Relaxed point defects in BaZrS3 (Pnma)

Each is one defect in a periodic cell, named by the atoms that it adds and removes. Nearby atoms may have rearranged, and its site needn't be the most stable one. Unless it was free, the lattice is the bulk crystal's, which may come from another functional.

One S vacancy (Ba12S35Zr12), relaxed in r2SCAN+rVV10:
59
Lattice="7.0979 0 -7.0113 14.1957 -9.9926 -14.0227 7.0979 0 -28.0454" pbc="T T T"
S 26.841 -9.792 -47.095
S 23.33 -9.433 -40.528
S 19.743 -5.197 -40.084
Ba 21.299 -7.494 -38.651
S 17.706 -7.494 -38.342
S 19.267 -4.772 -36.589
S 21.313 -7.494 -35.464
Ba 18.066 -7.494 -35.198
Zr 21.3 -9.966 -35.071
S 14.444 -2.498 -34.551
S 23.316 -9.738 -33.555
S 16.232 -5.556 -33.517
S 19.749 -9.578 -33.04
Zr 17.71 -4.845 -31.668
Ba 13.814 -2.498 -31.454
S 15.731 -4.781 -30.131
S 19.135 -9.982 -29.62
S 12.169 -0.225 -29.578
Ba 10.363 -2.498 -28.368
Zr 21.243 -9.972 -28.087
Zr 14.202 -5.023 -28.059
S 14.214 -2.498 -27.752
Ba 18.064 -7.494 -27.74
S 16.218 -5.251 -26.544
S 19.778 -9.699 -26.028
S 12.651 -5.411 -26.029
S 10.754 -2.498 -25.155
Zr 10.612 -0.151 -24.657
Ba 14.598 -7.494 -24.567
Ba 14.065 -2.498 -24.596
S 17.771 -7.494 -24.125
S 15.684 -4.701 -23.069
S 8.633 -0.216 -23.12
S 12.037 -5.007 -22.609
S 14.218 -7.494 -21.401
Zr 14.145 -5.017 -21.076
Ba 10.431 -2.498 -21.107
Ba 17.952 -7.494 -20.938
S 16.173 -9.811 -19.579
S 12.68 -5.29 -19.017
S 10.667 -2.498 -17.97
Ba 14.467 -7.494 -17.57
Zr 10.663 -4.975 -17.504
S 8.586 -0.295 -16.057
S 12.161 -4.579 -15.496
S 14.02 -7.494 -14.428
Ba 10.234 -2.498 -14.063
Zr 14.173 -4.989 -14.026
S 6.824 -2.498 -13.837
S 9.075 -5.178 -12.568
S 10.619 -2.498 -10.849
Zr 10.61 -4.988 -10.556
Ba 6.824 -2.498 -10.545
Zr 3.565 -0.021 -10.492
S 8.598 -4.755 -9.019
S 5.063 -0.417 -8.485
Zr 7.075 -0.007 -7.015
Zr 3.512 -0.009 -3.545
S 1.5 -0.242 -2.007
